Relaxed crystal structures

PbNb2O6 (Amm2), relaxed in r2SCAN+rVV10:
{"group": "Amm2", "cell": {"a": 7.964, "b": 5.603, "c": 5.643}, "sites": [["Pb", "2a", 0, 0, 0], ["Nb", "4c", 0.2624, 0, 0.4812], ["O", "2a", 0, 0, 0.4353], ["O", "2b", 0.5, 0, 0.4462], ["O", "8f", 0.2392, 0.2472, 0.1967]]}

NbW5B3 (Ima2), relaxed in r2SCAN+rVV10:
{"group": "Ima2", "cell": {"a": 14.373, "b": 5.577, "c": 5.576}, "sites": [["Nb", "4b", 0.25, 0.1691, 0.669], ["W", "4b", 0.25, 0.8259, 0.325], ["W", "8c", 0.0816, 0.1705, 0.3316], ["W", "8c", 0.0822, 0.8298, 0.672], ["B", "4a", 0, 0, 0.0007], ["B", "8c", 0.1599, -0.0033, 0.0018]]}

W2Re4B3 (Ima2), relaxed in r2SCAN+rVV10:
{"group": "Ima2", "cell": {"a": 13.845, "b": 5.505, "c": 5.51}, "sites": [["Re", "4b", 0.25, 0.1668, 0.669], ["Re", "4b", 0.25, 0.8351, 0.3354], ["W", "8c", 0.0837, 0.1658, 0.3357], ["Re", "8c", 0.0836, 0.8305, 0.6713], ["B", "4a", 0, 0, 0.0009], ["B", "8c", 0.1685, -0.0033, 0.0015]]}

Ta2Re4B3 (Ima2), relaxed in r2SCAN+rVV10:
{"group": "Ima2", "cell": {"a": 14.087, "b": 5.525, "c": 5.579}, "sites": [["Re", "4b", 0.25, 0.1686, 0.669], ["Re", "4b", 0.25, 0.8368, 0.3364], ["Ta", "8c", 0.0852, 0.1656, 0.3416], ["Re", "8c", 0.0844, 0.8253, 0.6812], ["B", "4a", 0, 0, 0.0067], ["B", "8c", 0.1735, -0.0072, 0.0037]]}

RbKZn3Te4 (Ima2), relaxed in r2SCAN+rVV10:
{"group": "Ima2", "cell": {"a": 14.786, "b": 12.289, "c": 6.249}, "sites": [["K", "4b", 0.25, 0.1266, 0.735], ["Rb", "4b", 0.25, 0.8763, 0.2672], ["Zn", "4a", 0, 0, 0.0024], ["Zn", "8c", -0.0003, 0.2679, 0.0007], ["Te", "8c", 0.1066, 0.1294, 0.232], ["Te", "8c", 0.1057, 0.8727, 0.7689]]}

CsRbCd3Te4 (Ima2), relaxed in r2SCAN+rVV10:
{"group": "Ima2", "cell": {"a": 15.403, "b": 12.978, "c": 6.675}, "sites": [["Cs", "4b", 0.25, 0.1222, 0.735], ["Rb", "4b", 0.25, 0.8754, 0.2702], ["Cd", "4a", 0, 0, -0.0001], ["Cd", "8c", 0.0005, 0.2722, 0.0033], ["Te", "8c", 0.111, 0.1278, 0.2317], ["Te", "8c", 0.112, 0.8688, 0.7756]]}

CsRbMgCd2Te4 (Ima2), relaxed in r2SCAN+rVV10:
{"group": "Ima2", "cell": {"a": 15.454, "b": 12.88, "c": 6.647}, "sites": [["Cs", "4b", 0.25, 0.1253, 0.735], ["Rb", "4b", 0.25, 0.8722, 0.2776], ["Mg", "4a", 0, 0, 0.0046], ["Cd", "8c", 0.0005, 0.2719, 0.0073], ["Te", "8c", 0.1094, 0.1251, 0.2333], ["Te", "8c", 0.1105, 0.8715, 0.7821]]}

CsRbMgHg2Te4 (Ima2), relaxed in r2SCAN+rVV10:
{"group": "Ima2", "cell": {"a": 15.681, "b": 12.448, "c": 6.848}, "sites": [["Cs", "4b", 0.25, 0.1234, 0.735], ["Rb", "4b", 0.25, 0.8739, 0.318], ["Mg", "4a", 0, 0, 0.0131], ["Hg", "8c", -0.0042, 0.327, -0.0062], ["Te", "8c", 0.116, 0.1184, 0.2342], ["Te", "8c", 0.1085, 0.8648, 0.7989]]}

CsRbCd2MnTe4 (Ima2), relaxed in r2SCAN+rVV10:
{"group": "Ima2", "cell": {"a": 15.347, "b": 12.709, "c": 6.652}, "sites": [["Cs", "4b", 0.25, 0.1265, 0.735], ["Rb", "4b", 0.25, 0.8718, 0.273], ["Mn", "4a", 0, 0, 0.0024], ["Cd", "8c", 0.0007, 0.2708, 0.0056], ["Te", "8c", 0.1083, 0.1216, 0.2315], ["Te", "8c", 0.1093, 0.8744, 0.7807]]}

CsRbZn2MnTe4 (Ima2), relaxed in r2SCAN+rVV10:
{"group": "Ima2", "cell": {"a": 15.071, "b": 12.568, "c": 6.39}, "sites": [["Cs", "4b", 0.25, 0.1223, 0.735], ["Rb", "4b", 0.25, 0.8755, 0.2621], ["Mn", "4a", 0, 0, -0.0044], ["Zn", "8c", 0, 0.2628, -0.0007], ["Te", "8c", 0.1021, 0.1303, 0.2355], ["Te", "8c", 0.1041, 0.8668, 0.7636]]}

CsRbMgCd2Te4 (Pbam), relaxed in r2SCAN+rVV10:
{"group": "Pbam", "cell": {"a": 6.64, "b": 12.875, "c": 15.466}, "sites": [["Cs", "4g", 0.7281, 0.1257, 0], ["Rb", "4h", 0.7286, 0.8729, 0.5], ["Mg", "4e", 0, 0, 0.2542], ["Cd", "8i", 0.0011, 0.2719, 0.2532], ["Te", "8i", 0.2259, 0.1264, 0.1441], ["Te", "8i", 0.2253, 0.8728, 0.364]]}

CsRbMgCd2Te4 (P212121), relaxed in r2SCAN+rVV10:
{"group": "P2_12_12_1", "cell": {"a": 15.066, "b": 12.734, "c": 7.633}, "sites": [["Cs", "4a", 0.1643, 0.9536, 0.6415], ["Rb", "4a", 0.1427, 0.4364, 0.6501], ["Mg", "4a", 0.9761, 0.2006, 0.5124], ["Cd", "4a", 0.0354, 0.0653, 0.1518], ["Cd", "4a", 0.0354, 0.3353, 0.1434], ["Te", "4a", 0.1447, 0.2041, 0.3564], ["Te", "4a", 0.9762, 0.1977, 0.8742], ["Te", "4a", 0.8806, 0.0305, 0.3812], ["Te", "4a", 0.8804, 0.3701, 0.3704]]}
